Relaxed point defects in In9As8Te2Rb (I-4m2)

Each is one defect in a periodic cell, named by the atoms that it adds and removes. Nearby atoms may have rearranged, and its site needn't be the most stable one. Unless it was free, the lattice is the bulk crystal's, which may come from another functional.

Rb in place of one Te atom (As48In54Rb7Te11, charge -1), loosely relaxed in r2SCAN+rVV10:
120
Lattice="8.644 4.322 0 8.644 -8.644 0 -2.161 -2.161 -32.0062" pbc="T T T"
In 2.161 -6.483 -31.998
In 10.809 -6.482 -31.998
In -2.156 -2.162 -32.001
In 2.161 -2.157 -31.999
In 6.488 -2.157 -32.001
As 6.499 -8.646 -30.512
As 2.161 -4.321 -30.51
As 6.501 -4.322 -30.518
As 10.813 -4.323 -30.505
As 2.165 0.003 -30.504
As 6.486 0.001 -30.507
In 8.652 -8.648 -28.972
In 4.336 -4.324 -29.006
In 8.654 -4.326 -28.978
In 12.984 -4.322 -28.99
In 4.326 0.006 -28.979
In 8.645 -0.001 -28.978
As 4.355 -6.479 -27.514
As 8.658 -6.485 -27.484
As 12.995 -6.475 -27.494
As 0.016 -2.167 -27.483
As 4.332 -2.171 -27.513
As 8.662 -2.163 -27.491
In 6.495 -6.493 -25.955
In 10.832 -6.475 -25.972
In 2.188 -2.192 -25.963
In 6.485 -2.169 -25.984
In 10.845 -2.161 -25.988
In 6.505 2.169 -25.948
As 6.501 -8.642 -24.459
As 2.207 -4.351 -24.465
As 6.49 -4.315 -24.48
As 10.831 -4.307 -24.493
As 2.259 -0.008 -24.519
As 6.51 -0.02 -24.486
In 8.745 -8.636 -23.029
In 8.661 -4.282 -22.976
In 8.67 -0.064 -22.964
In 4.358 -4.362 -22.904
In 12.958 -4.332 -22.922
In 4.381 0.033 -22.916
As -0.005 -2.177 -21.574
As 8.714 -6.463 -21.55
As 4.533 -6.512 -21.402
As 13.16 -6.477 -21.399
As 4.414 -2.159 -21.429
As 8.638 -2.18 -21.383
In 10.891 -6.496 -20.091
In 2.145 -2.159 -20.1
In 10.933 -2.166 -20.054
In 6.776 -7.035 -19.795
In 6.716 2.686 -19.782
In 6.489 -2.181 -19.743
Te 2.087 -4.305 -18.269
Te 1.823 -0.009 -18.257
Te 6.498 -4.54 -18.209
Te 10.903 -4.339 -18.191
Te 6.382 0.178 -18.218
Rb 14.276 -4.296 -17.143
Rb 4.328 -2.154 -16.332
Rb 8.524 -2.155 -16.268
Rb 8.657 2.012 -16.071
Rb 8.674 -6.357 -16.008
Rb 12.642 -6.921 -15.947
Rb 4.035 -6.049 -15.876
Te 6.452 -4.266 -13.856
Te 10.809 -4.285 -13.884
Te 15.113 -4.318 -13.854
Te 6.438 -0.027 -13.851
Te 2.08 -0.106 -13.788
Te 10.727 0.077 -13.766
In 4.305 -4.296 -12.068
In 8.628 -4.295 -12.114
In 12.937 -4.32 -12.082
In 4.293 -0.021 -12.076
In 8.594 -8.648 -12.021
In 8.556 0.015 -12.038
As 12.945 -6.486 -10.583
As 8.633 -6.45 -10.582
As 8.63 -2.163 -10.565
As 12.959 -2.154 -10.582
As 4.311 -2.156 -10.54
As 8.599 2.164 -10.521
In 6.474 -6.47 -9.063
In 10.792 -6.471 -9.058
In 10.802 -2.154 -9.062
In 2.143 -2.162 -9.039
In 6.478 -2.163 -9.04
In 6.438 2.17 -9.026
As 10.802 -4.312 -7.553
As 2.149 0.01 -7.552
As 6.476 -4.323 -7.541
As 15.113 -4.302 -7.546
As 6.47 0 -7.54
As 10.799 -0.004 -7.544
In 8.635 -8.641 -6.032
In 4.316 -4.323 -6.026
In 8.642 -4.318 -6.031
In 12.958 -4.312 -6.027
In 4.309 -0.001 -6.029
In 8.637 0.001 -6.029
As 8.64 -6.48 -4.532
As 12.964 -6.48 -4.535
As 4.316 -2.161 -4.53
As 8.638 -2.159 -4.529
As 12.962 -2.157 -4.523
As 8.641 2.164 -4.534
In 6.482 -6.482 -3.007
In 10.803 -6.481 -3.015
In 2.157 -2.16 -3.01
In 6.477 -2.16 -3.009
In 10.8 -2.16 -3.009
In 6.48 2.16 -3.013
As 6.483 -4.321 -1.513
As 10.81 -4.323 -1.518
As 15.129 -4.323 -1.516
As 2.164 0.003 -1.519
As 6.484 0.002 -1.514
As 10.806 0.002 -1.517
In 8.65 -4.324 0.002

Rb in place of one Te atom (As48In54Rb7Te11, charge +2, atomic moments summing to 0.5 μB), loosely relaxed in r2SCAN+rVV10:
120
Lattice="8.644 4.322 0 8.644 -8.644 0 -2.161 -2.161 -32.0062" pbc="T T T"
As 6.479 -8.642 -30.508
As 2.157 -4.319 -30.502
As 6.486 -4.318 -30.506
As 10.807 -4.321 -30.493
As 2.154 0 -30.49
As 6.473 -0.002 -30.508
In 8.63 -8.638 -29.004
In 4.324 -4.31 -29.019
In 8.643 -4.321 -29.005
In 12.972 -4.324 -29.005
In 4.32 0 -29.004
In 8.633 -0.008 -29.018
As 4.34 -6.472 -27.503
As 8.641 -6.479 -27.479
As 12.968 -6.484 -27.481
As -0.023 -2.169 -27.501
As 4.33 -2.161 -27.482
As 8.637 -2.16 -27.483
In 6.481 -6.45 -25.987
In 10.806 -6.484 -25.999
In 2.143 -2.165 -26.037
In 6.484 -2.167 -25.978
In 10.822 -2.159 -26.035
In 6.48 2.128 -25.985
As 6.484 -8.645 -24.495
As 2.164 -4.322 -24.513
As 10.839 -4.304 -24.497
As 2.131 -0.022 -24.497
As 6.494 -4.312 -24.43
As 6.472 -0.017 -24.434
In 8.622 -8.615 -23.005
In 4.283 -4.323 -22.983
In 8.709 -4.28 -22.988
In 12.991 -4.344 -23.003
In 4.261 -0.059 -22.99
In 8.686 -0.012 -22.994
As 0.063 -2.143 -21.457
As 4.265 -6.511 -21.444
As 8.709 -6.457 -21.435
As 12.911 -6.521 -21.445
As 4.319 -2.184 -21.362
As 8.641 -2.145 -21.368
In 6.469 -5.395 -20.564
In 6.507 1.129 -20.535
In 2.157 -2.199 -19.859
In 10.803 -2.145 -19.867
In 10.81 -6.496 -19.838
In 6.482 -2.178 -19.791
Rb 6.455 -8.61 -19.105
Te 2.154 -4.333 -18.077
Te 11.154 -4.322 -18.096
Te 1.802 -0.018 -18.091
Te 6.57 -4.395 -17.973
Te 6.383 0.065 -17.993
Rb 4.253 -2.171 -15.894
Rb 8.701 -2.161 -15.889
Rb 12.846 -6.584 -15.73
Rb 4.267 -6.374 -15.745
Rb 8.745 -6.385 -15.73
Rb 8.684 2.048 -15.748
Te 15.118 -4.333 -13.928
Te 6.478 -4.283 -13.825
Te 10.805 -4.286 -13.789
Te 2.144 -0.044 -13.791
Te 6.469 -0.048 -13.824
Te 10.798 -0.004 -13.772
In 8.605 -8.65 -12.057
In 12.989 -4.318 -12.057
In 4.333 -4.309 -12.021
In 8.626 -4.303 -12.027
In 4.319 -0.018 -12.026
In 8.619 -0.01 -12.023
As 8.617 -6.485 -10.573
As 12.971 -6.48 -10.57
As 12.983 -2.165 -10.559
As 8.605 2.165 -10.558
As 4.317 -2.161 -10.526
As 8.625 -2.158 -10.528
In 10.793 -6.479 -9.066
In 6.481 -6.482 -9.02
In 2.132 -2.156 -9.042
In 6.471 -2.156 -9.003
In 10.809 -2.165 -9.046
In 6.463 2.164 -9.018
As 10.797 -4.327 -7.554
As 2.15 0.01 -7.555
As 10.795 0 -7.552
As 6.477 -4.324 -7.526
As 15.118 -4.319 -7.528
As 6.472 0.008 -7.522
In 8.642 -8.641 -6.026
In 4.307 -4.319 -6.028
In 8.644 -4.32 -6.024
In 12.952 -4.321 -6.027
In 4.302 0.007 -6.024
In 8.643 -0.002 -6.023
As 8.637 -6.481 -4.522
As 12.953 -6.478 -4.521
As 4.309 -2.157 -4.528
As 8.638 -2.161 -4.521
As 12.951 -2.159 -4.527
As 8.641 2.162 -4.525
In 6.47 -6.482 -3.021
In 10.794 -6.477 -3.011
In 2.154 -2.159 -3.014
In 6.47 -2.157 -3.021
In 10.798 -2.161 -3.012
In 6.476 2.163 -3.021
As 6.475 -4.32 -1.514
As 10.803 -4.319 -1.501
As 15.121 -4.32 -1.51
As 2.156 0.003 -1.509
As 6.475 0.003 -1.511
As 10.806 0.002 -1.507
In 4.322 -4.323 -0.005
In 8.636 -4.318 -0.013
In 12.966 -4.323 -0.001
In 17.284 -4.322 -0.012
In 4.316 0.005 -0.007
In 8.641 0 -0.017

Rb in place of one As atom (As47In54Rb7Te12, charge +2), relaxed in r2SCAN+rVV10:
120
Lattice="8.644 4.322 0 8.644 -8.644 0 -2.161 -2.161 -32.0062" pbc="T T T"
In 6.49 -6.487 -31.974
In 10.799 -6.485 -31.982
In 2.156 -2.162 -31.982
In 6.469 -2.16 -31.975
In 10.799 -2.161 -31.965
In 6.481 2.16 -31.998
As 6.483 -8.653 -30.494
As 2.15 -4.318 -30.487
As 6.48 -4.323 -30.489
As 10.802 -4.328 -30.487
As 2.154 -0.001 -30.492
As 6.477 0.006 -30.497
In 8.64 -8.647 -28.981
In 4.317 -4.322 -28.989
In 8.641 -4.322 -28.982
In 12.966 -4.325 -28.989
In 4.317 0.005 -28.991
In 8.633 0.003 -28.983
As 4.317 -6.484 -27.496
As 8.64 -6.484 -27.487
As 12.962 -6.483 -27.49
As -0.008 -2.161 -27.482
As 4.317 -2.158 -27.498
As 8.638 -2.159 -27.487
In 6.474 -6.48 -25.995
In 10.804 -6.483 -25.989
In 2.16 -2.161 -25.994
In 6.473 -2.16 -25.993
In 10.803 -2.161 -25.993
In 6.473 2.161 -25.984
As 6.473 -8.639 -24.489
As 2.163 -4.321 -24.491
As 6.469 -4.321 -24.49
As 10.804 -4.319 -24.489
As 2.161 -0.003 -24.49
As 6.472 -0.003 -24.486
In 8.64 -8.642 -23.007
In 4.316 -4.321 -22.985
In 8.635 -4.321 -23.01
In 12.962 -4.31 -22.988
In 4.315 -0.009 -22.987
In 8.643 0.003 -23.008
As 4.314 -6.476 -21.463
As 8.639 -6.48 -21.501
As 12.956 -6.481 -21.493
As -0.013 -2.159 -21.5
As 4.312 -2.167 -21.463
As 8.636 -2.16 -21.502
In 6.494 -6.488 -20
In 10.794 -6.472 -20.01
In 2.131 -2.151 -19.999
In 6.491 -2.153 -19.998
In 10.778 -2.172 -19.996
In 6.472 2.157 -20.012
Te 6.493 -8.654 -18.226
Te 2.081 -4.323 -18.214
Te 6.549 -4.32 -18.211
Te 10.762 -4.327 -18.213
Te 2.131 0.016 -18.226
Te 6.492 0.006 -18.221
Rb 4.323 -6.438 -16.422
Rb 4.303 -2.209 -16.428
Rb 8.634 -6.524 -16.165
Rb 12.952 -6.482 -16.24
Rb -0.021 -2.133 -16.199
Rb 8.625 -2.148 -16.098
Te 10.666 -4.424 -13.964
Te 2.214 -0.351 -13.862
Te 6.59 0.136 -13.941
Te 15.03 -4.023 -13.842
Te 6.145 -4.147 -13.428
Te 11.121 -0.176 -13.428
In 12.631 -2.773 -12.819
In 4.647 -1.538 -12.829
Rb 12.893 -6.497 -12.16
In 8.632 -8.647 -12.023
In 8.644 -4.335 -11.972
In 8.629 0.014 -11.966
In 4.302 -4.303 -11.101
As 9.016 -6.505 -10.503
As 8.632 -2.162 -10.506
As 8.261 2.18 -10.497
As 13.041 -2.414 -10.262
As 4.226 -1.866 -10.267
In 6.807 -6.577 -8.972
In 1.819 -2.065 -8.963
In 11.386 -6.48 -8.886
In 10.736 -2.202 -8.894
In 6.528 -2.12 -8.895
In 5.892 2.153 -8.906
As 6.494 -4.372 -7.555
As 10.78 0.048 -7.551
As 15.146 -4.361 -7.46
As 10.792 -4.358 -7.44
As 2.127 0.035 -7.446
As 6.481 0.036 -7.442
In 8.606 -4.36 -5.957
In 4.317 -4.326 -6.03
In 8.664 0.039 -5.957
In 8.632 -8.646 -5.903
In 12.972 -4.247 -5.942
In 4.308 -0.078 -5.937
As 12.96 -6.483 -4.535
As 4.328 -2.22 -4.468
As 8.636 -2.161 -4.524
As 12.948 -2.109 -4.469
As 8.612 -6.481 -4.443
As 8.656 2.158 -4.44
In 10.821 -6.476 -2.988
In 6.499 -2.174 -2.967
In 10.774 -2.156 -2.971
In 6.449 2.149 -2.981
In 6.452 -6.471 -2.936
In 2.175 -2.178 -2.939
As 6.482 -4.314 -1.46
As 10.802 -4.321 -1.495
As 15.113 -4.333 -1.492
As 2.166 0.008 -1.498
As 6.475 -0.007 -1.491
As 10.796 -0.013 -1.464

Rb in place of one As atom (As47In54Rb7Te12, charge +4), relaxed in r2SCAN+rVV10:
120
Lattice="8.644 4.322 0 8.644 -8.644 0 -2.161 -2.161 -32.0062" pbc="T T T"
In 6.474 -6.48 -31.941
In 10.798 -6.487 -31.932
In 2.152 -2.163 -31.933
In 6.482 -2.169 -31.943
In 10.796 -2.163 -31.936
In 6.479 2.158 -31.943
As 6.478 -8.645 -30.473
As 2.145 -4.325 -30.464
As 6.477 -4.324 -30.464
As 10.796 -4.324 -30.465
As 2.15 -0.003 -30.462
As 6.475 -0.005 -30.474
In 8.632 -8.642 -28.958
In 4.311 -4.322 -28.968
In 8.636 -4.323 -28.957
In 12.96 -4.324 -28.969
In 4.316 -0.002 -28.967
In 8.63 -0.001 -28.958
As 4.315 -6.484 -27.488
As 8.639 -6.482 -27.472
As 12.96 -6.484 -27.486
As -0.013 -2.161 -27.476
As 4.313 -2.162 -27.486
As 8.634 -2.162 -27.474
In 6.471 -6.48 -25.99
In 10.805 -6.483 -25.984
In 2.154 -2.16 -25.992
In 6.468 -2.162 -25.987
In 10.802 -2.161 -25.989
In 6.468 2.16 -25.982
As 6.472 -8.639 -24.494
As 2.165 -4.321 -24.497
As 6.465 -4.322 -24.492
As 10.807 -4.32 -24.491
As 2.158 -0.003 -24.494
As 6.469 -0.002 -24.489
In 8.637 -8.642 -23.017
In 4.313 -4.319 -22.991
In 8.634 -4.322 -23.025
In 12.965 -4.309 -22.994
In 4.311 -0.009 -22.995
In 8.643 0.003 -23.024
As 4.314 -6.475 -21.473
As 8.645 -6.478 -21.517
As 12.959 -6.482 -21.502
As -0.013 -2.162 -21.517
As 4.315 -2.164 -21.474
As 8.638 -2.159 -21.523
In 6.499 -6.481 -20.026
In 10.796 -6.463 -20.028
In 2.131 -2.155 -20.023
In 10.773 -2.176 -20.019
In 6.499 -2.143 -20.021
In 6.476 2.142 -20.029
Te 6.515 -8.657 -18.259
Te 2.152 0.019 -18.253
Te 2.073 -4.329 -18.236
Te 6.58 -4.309 -18.237
Te 10.776 -4.323 -18.218
Te 6.519 0.001 -18.219
Rb 4.361 -6.436 -16.507
Rb 4.302 -2.213 -16.496
Rb 12.974 -6.48 -16.26
Rb 8.629 -6.538 -16.233
Rb 0.032 -2.104 -16.235
Rb 8.651 -2.152 -16.071
Te 10.692 -4.642 -13.881
Te 15.026 -4.08 -13.866
Te 2.293 -0.246 -13.867
Te 6.609 0.343 -13.858
Te 6.187 -4.082 -13.574
Te 11.122 -0.229 -13.575
In 12.599 -2.833 -12.964
In 4.72 -1.478 -12.946
In 8.659 -8.646 -12.173
In 8.607 -4.25 -12.072
In 8.708 -0.064 -12.066
Rb 12.954 -6.468 -11.611
In 4.331 -4.323 -11.325
As 8.668 -6.484 -10.636
As 8.646 2.165 -10.627
As 8.654 -2.159 -10.521
As 12.943 -2.418 -10.375
As 4.365 -1.914 -10.365
In 6.566 -6.548 -9.012
In 2.097 -2.099 -9
In 6.564 -2.211 -8.931
In 10.747 -2.115 -8.936
In 10.315 -6.44 -8.622
In 6.984 2.115 -8.625
As 6.499 -4.393 -7.506
As 10.804 0.061 -7.503
As 15.136 -4.315 -7.434
As 10.811 -4.246 -7.415
As 6.49 -0.079 -7.415
As 2.162 -0.01 -7.426
In 4.33 -4.33 -5.976
In 8.606 -4.326 -5.895
In 12.974 -4.346 -5.87
In 4.327 0.013 -5.869
In 8.695 -0.01 -5.894
In 8.647 -8.649 -5.833
As 4.324 -2.188 -4.478
As 12.961 -2.147 -4.476
As 8.631 -6.471 -4.419
As 12.966 -6.488 -4.413
As 8.641 -2.168 -4.441
As 8.65 2.136 -4.421
In 6.454 -6.478 -2.911
In 10.793 -6.489 -2.892
In 2.182 -2.177 -2.916
In 6.464 -2.163 -2.923
In 10.815 -2.172 -2.925
In 6.488 2.155 -2.888
As 6.472 -4.318 -1.45
As 2.16 -0.016 -1.452
As 10.804 -0.015 -1.455
As 10.801 -4.321 -1.447
As 15.117 -4.317 -1.448
As 6.474 -0.013 -1.444

Rb in place of one As atom (As47In54Rb7Te12, charge -2), relaxed in r2SCAN+rVV10:
120
Lattice="8.644 4.322 0 8.644 -8.644 0 -2.161 -2.161 -32.0062" pbc="T T T"
As 6.479 -8.634 -30.508
As 2.167 -4.321 -30.507
As 6.48 -4.317 -30.517
As 10.806 -4.315 -30.498
As 2.172 -0.003 -30.494
As 6.485 0.002 -30.509
In 8.64 -8.632 -29.006
In 4.322 -4.319 -29.003
In 8.634 -4.309 -29.006
In 12.964 -4.319 -28.996
In 4.329 0.003 -28.993
In 8.644 0.005 -29.005
As 4.304 -6.477 -27.476
As 8.621 -6.472 -27.483
As 12.947 -6.479 -27.473
As -0.022 -2.153 -27.484
As 4.303 -2.161 -27.476
As 8.621 -2.153 -27.477
In 6.461 -6.478 -25.965
In 10.777 -6.476 -25.969
In 2.134 -2.154 -25.971
In 6.457 -2.161 -25.963
In 10.781 -2.157 -25.97
In 6.462 2.166 -25.966
As 6.438 -8.638 -24.45
As 2.113 -4.317 -24.456
As 10.761 -4.316 -24.452
As 2.114 0.007 -24.455
As 6.436 0.003 -24.453
As 6.439 -4.319 -24.446
In 8.595 -8.637 -22.933
In 4.269 -4.319 -22.935
In 8.599 -4.314 -22.929
In 12.915 -4.314 -22.931
In 4.271 0.011 -22.936
In 8.593 0.003 -22.936
As 4.253 -6.478 -21.42
As 8.586 -6.478 -21.424
As 12.899 -6.477 -21.424
As -0.059 -2.16 -21.43
As 4.249 -2.155 -21.433
As 8.59 -2.154 -21.422
In 6.418 -6.484 -19.906
In 10.739 -6.489 -19.888
In 2.092 -2.165 -19.894
In 6.412 -2.172 -19.922
In 10.739 -2.159 -19.878
In 6.42 2.156 -19.913
Te 6.364 -4.319 -18.154
Te 6.35 -0.008 -18.16
Te 6.351 -8.656 -18.146
Te 2.047 -4.314 -18.121
Te 10.673 -4.327 -18.13
Te 2.02 -0.009 -18.14
Rb 8.413 -6.533 -15.917
Rb 12.836 -6.523 -15.884
Rb 12.855 -2.221 -15.897
Rb 4.213 -2.133 -15.9
Rb 8.454 -2.082 -15.882
Rb 8.326 2.073 -15.799
Te 1.896 -0.069 -14.102
Te 10.599 -4.312 -13.991
Te 6.346 -4.338 -13.939
Te 10.729 -0.039 -13.923
Te 14.702 -4.441 -13.57
Te 6.213 0.01 -13.576
In 8.479 -8.65 -12.176
In 4.227 -4.332 -12.096
In 8.484 -4.317 -12.148
In 8.611 -0.023 -12.067
In 3.645 0.092 -11.87
In 12.333 -4.407 -11.769
As 8.576 -6.49 -10.688
As 4.519 -2.169 -10.675
As 9.06 2.19 -10.7
As 8.772 -2.196 -10.588
As 12.95 -2.111 -10.59
Rb 5.855 2.051 -10.393
In 11.106 -6.456 -9.911
In 6.474 -6.488 -9.072
In 6.626 -2.176 -9.08
In 10.904 -2.172 -8.961
In 2.547 -2.132 -9.016
In 8.207 2.167 -8.112
As 2.321 0.263 -7.818
As 10.854 -4.525 -7.746
As 6.559 -4.327 -7.555
As 15.112 -4.345 -7.63
As 6.565 0.004 -7.596
As 10.86 0.016 -7.495
In 8.754 -8.537 -6.216
In 4.363 0.073 -6.159
In 8.777 -4.36 -6.142
In 12.943 -4.326 -6.149
In 4.404 -4.34 -6.043
In 8.674 -0.055 -5.957
As 13.032 -6.458 -4.55
As 12.999 -2.196 -4.551
As 4.348 -2.112 -4.596
As 8.705 2.24 -4.569
As 8.713 -6.482 -4.545
As 8.718 -2.244 -4.515
In 6.524 -6.505 -3.072
In 10.877 -6.494 -3.055
In 2.2 -2.155 -3.059
In 6.499 -2.158 -3.085
In 6.558 2.19 -3.056
In 10.87 -2.176 -3.013
As 6.494 -4.323 -1.555
As 10.835 -4.343 -1.505
As 15.151 -4.312 -1.506
As 2.2 0 -1.515
As 6.508 0.004 -1.548
As 10.833 0.006 -1.523
In 4.348 -4.323 -0.03
In 8.648 -4.318 -0.042
In 12.99 -4.321 -0.007
In 0.03 0.006 -0.025
In 4.359 0.004 -0.028
In 8.659 0.007 -0.041

Rb in place of one As atom (As47In54Rb7Te12, charge -4), relaxed in r2SCAN+rVV10:
120
Lattice="8.644 4.322 0 8.644 -8.644 0 -2.161 -2.161 -32.0062" pbc="T T T"
In 6.453 -10.216 -31.879
In 6.469 -7.073 -31.886
In 6.47 -2.165 -31.916
As 6.408 -4.543 -30.771
As 6.563 0.215 -30.774
As 10.764 -4.324 -30.656
As 2.206 0.008 -30.651
As 2.163 -4.322 -30.562
In 8.499 -4.329 -29.211
In 4.477 0.022 -29.21
In 4.39 -4.298 -29.109
In 8.583 -0.018 -29.11
Rb 6.501 -8.641 -28.86
In 9.984 -8.616 -28.131
In 11.646 -4.342 -28.142
As 8.643 -2.182 -27.579
As 4.347 -2.132 -27.582
As 4.358 -6.381 -27.481
As -0.015 -2.258 -27.481
As 13.02 -6.606 -27.444
As 8.62 -6.347 -27.444
In 6.494 -2.165 -26.065
In 2.197 -2.198 -26.032
In 10.793 -2.114 -26.03
In 10.821 -6.482 -25.913
In 6.482 -6.381 -25.92
In 6.51 2.057 -25.915
As 6.501 -8.644 -24.481
As 2.178 -4.317 -24.429
As 10.834 -4.274 -24.428
As 6.512 -4.247 -24.392
As 6.487 -0.081 -24.393
As 2.173 -0.044 -24.421
In 8.646 -8.656 -22.947
In 4.337 -4.333 -22.921
In 8.69 -4.286 -22.907
In 13.002 -4.312 -22.946
In 4.315 -0.04 -22.9
In 8.663 0.003 -22.923
As 4.364 -6.49 -21.394
As 8.664 -6.481 -21.428
As 12.988 -6.486 -21.425
As -0.007 -2.158 -21.397
As 4.332 -2.19 -21.37
As 8.669 -2.139 -21.371
In 6.525 -6.492 -19.905
In 10.826 -6.483 -19.934
In 2.157 -2.166 -19.905
In 6.5 -2.164 -19.889
In 10.842 -2.159 -19.903
In 6.483 2.168 -19.902
Te 6.49 -8.645 -18.096
Te 2.165 -4.324 -18.1
Te 6.506 -4.335 -18.099
Te 10.818 -4.332 -18.118
Te 2.164 0.007 -18.124
Te 6.483 0.008 -18.1
Rb 4.323 -6.48 -16.03
Rb 8.648 -6.478 -16.019
Rb 12.968 -6.478 -16.027
Rb 0.006 -2.157 -16.026
Rb 4.325 -2.153 -16.035
Rb 8.65 -2.161 -16.029
Te 6.473 -4.322 -13.908
Te 10.806 -4.321 -13.912
Te 15.118 -4.322 -13.912
Te 2.163 0 -13.908
Te 6.478 -0.004 -13.909
Te 10.805 0.003 -13.911
In 8.638 -8.639 -12.127
In 4.316 -4.319 -12.118
In 8.641 -4.318 -12.129
In 12.963 -4.32 -12.12
In 4.321 0.001 -12.121
In 8.643 0.004 -12.127
As 8.635 -6.477 -10.631
As 12.958 -6.483 -10.624
As 4.314 -2.158 -10.622
As 8.638 -2.157 -10.632
As 12.957 -2.159 -10.622
As 8.63 2.165 -10.632
In 6.476 -6.474 -9.095
In 10.792 -6.486 -9.097
In 2.143 -2.157 -9.099
In 6.481 -2.157 -9.097
In 10.793 -2.159 -9.092
In 6.473 2.165 -9.091
As 6.478 -4.315 -7.6
As 10.795 -4.326 -7.608
As 15.12 -4.315 -7.606
As 2.15 -0.002 -7.603
As 6.475 0.001 -7.603
As 10.798 0.006 -7.606
In 8.633 -8.638 -6.061
In 4.312 -4.309 -6.06
In 8.64 -4.338 -6.064
In 12.958 -4.322 -6.07
In 4.315 -0.016 -6.061
In 8.639 -0.002 -6.067
As 8.631 -6.487 -4.575
As 12.99 -6.487 -4.601
As 4.304 -2.162 -4.558
As 8.634 -2.166 -4.591
As 12.912 -2.159 -4.6
As 8.631 2.158 -4.587
In 6.415 -6.48 -3.073
In 10.843 -6.494 -3.067
In 6.487 -2.176 -3.034
In 10.77 -2.178 -3.014
In 2.126 -2.145 -3.022
In 6.487 2.172 -3.019
As 10.713 -4.353 -1.572
As 6.543 -4.339 -1.566
As 15.187 -4.298 -1.576
As 6.507 -0.009 -1.557
As 10.759 0.003 -1.555
As 2.075 0.016 -1.548
In 12.952 -4.321 -0.175
In 4.34 -4.3 -0.117
In 4.287 -0.018 -0.111

Rb in place of one As atom (As47In54Rb7Te12, charge +1, atomic moments summing to 0.6 μB), relaxed in r2SCAN+rVV10:
120
Lattice="8.644 4.322 0 8.644 -8.644 0 -2.161 -2.161 -32.0062" pbc="T T T"
In 6.493 -6.487 -31.979
In 10.799 -6.483 -31.991
In 2.155 -2.162 -31.992
In 6.465 -2.158 -31.98
In 10.799 -2.162 -31.974
As 6.482 -8.652 -30.491
As 2.148 -4.318 -30.487
As 6.477 -4.323 -30.487
As 10.8 -4.328 -30.487
As 2.152 0 -30.493
As 6.474 0.007 -30.492
In 8.64 -8.647 -28.984
In 4.313 -4.323 -28.991
In 8.638 -4.321 -28.985
In 12.964 -4.325 -28.992
In 4.312 0.005 -28.992
In 8.632 0.002 -28.985
As 4.314 -6.484 -27.494
As 8.639 -6.483 -27.485
As 12.96 -6.482 -27.487
As -0.01 -2.161 -27.48
As 4.315 -2.158 -27.496
As 8.636 -2.159 -27.484
In 6.472 -6.479 -25.994
In 10.801 -6.482 -25.986
In 2.158 -2.162 -25.993
In 6.469 -2.159 -25.991
In 10.8 -2.161 -25.991
In 6.471 2.162 -25.983
As 6.473 -8.637 -24.489
As 2.167 -4.322 -24.489
As 6.466 -4.32 -24.489
As 10.805 -4.319 -24.486
As 2.161 -0.003 -24.489
As 6.474 -0.002 -24.483
In 8.64 -8.64 -23.003
In 4.317 -4.32 -22.976
In 8.634 -4.321 -23.008
In 12.964 -4.308 -22.981
In 4.315 -0.007 -22.982
In 8.646 0.004 -23.005
As 4.313 -6.476 -21.458
As 8.639 -6.479 -21.5
As 12.954 -6.48 -21.49
As -0.017 -2.158 -21.5
As 4.31 -2.163 -21.46
As 8.634 -2.16 -21.505
In 6.495 -6.491 -19.988
In 10.792 -6.469 -19.998
In 2.126 -2.151 -19.99
In 10.774 -2.177 -19.987
In 6.49 -2.146 -19.99
In 6.468 2.152 -20
Te 6.494 -8.659 -18.221
Te 2.079 -4.327 -18.214
Te 6.555 -4.315 -18.212
Te 10.768 -4.325 -18.204
Te 2.125 0.017 -18.224
Te 6.496 0.006 -18.211
Rb 4.329 -6.435 -16.392
Rb 4.293 -2.207 -16.397
Rb 12.955 -6.483 -16.166
Rb 8.629 -6.523 -16.087
Rb -0.003 -2.124 -16.103
Rb 8.632 -2.154 -15.962
Te 10.657 -4.422 -13.951
Te 15.103 -4.081 -13.863
Te 2.135 -0.255 -13.879
Te 6.614 0.123 -13.939
Te 6.225 -4.177 -13.453
Te 11.054 -0.141 -13.454
In 12.709 -2.724 -12.927
In 4.559 -1.59 -12.942
Rb 12.932 -6.488 -12.146
In 8.63 -8.646 -12.014
In 8.661 -4.38 -11.968
In 8.617 0.057 -11.967
In 4.316 -4.311 -11.173
As 8.635 -2.162 -10.536
As 9.004 -6.521 -10.447
As 8.271 2.196 -10.444
As 13.042 -2.436 -10.31
As 4.232 -1.862 -10.317
In 6.761 -6.569 -8.972
In 1.873 -2.073 -8.975
In 11.372 -6.485 -8.88
In 10.752 -2.202 -8.943
In 6.516 -2.116 -8.943
In 5.897 2.157 -8.887
As 6.492 -4.352 -7.556
As 10.783 0.032 -7.554
As 15.135 -4.353 -7.44
As 10.797 -4.343 -7.445
As 2.14 0.025 -7.433
As 6.475 0.022 -7.443
In 8.609 -4.356 -5.979
In 4.317 -4.326 -6.043
In 8.664 0.032 -5.98
In 8.635 -8.649 -5.918
In 12.962 -4.242 -5.944
In 4.315 -0.084 -5.938
As 8.612 -6.478 -4.451
As 12.957 -6.484 -4.532
As 4.324 -2.226 -4.461
As 8.634 -2.163 -4.524
As 12.946 -2.104 -4.462
As 8.653 2.15 -4.448
In 10.816 -6.482 -3
In 6.498 -2.177 -2.977
In 10.769 -2.157 -2.98
In 6.449 2.15 -2.996
In 6.456 -6.471 -2.948
In 2.168 -2.184 -2.949
As 6.484 -4.316 -1.458
As 10.802 -4.325 -1.497
As 15.115 -4.334 -1.493
As 2.162 0.003 -1.497
As 6.474 -0.007 -1.494
As 10.792 -0.016 -1.461
In 8.641 4.321 0.003
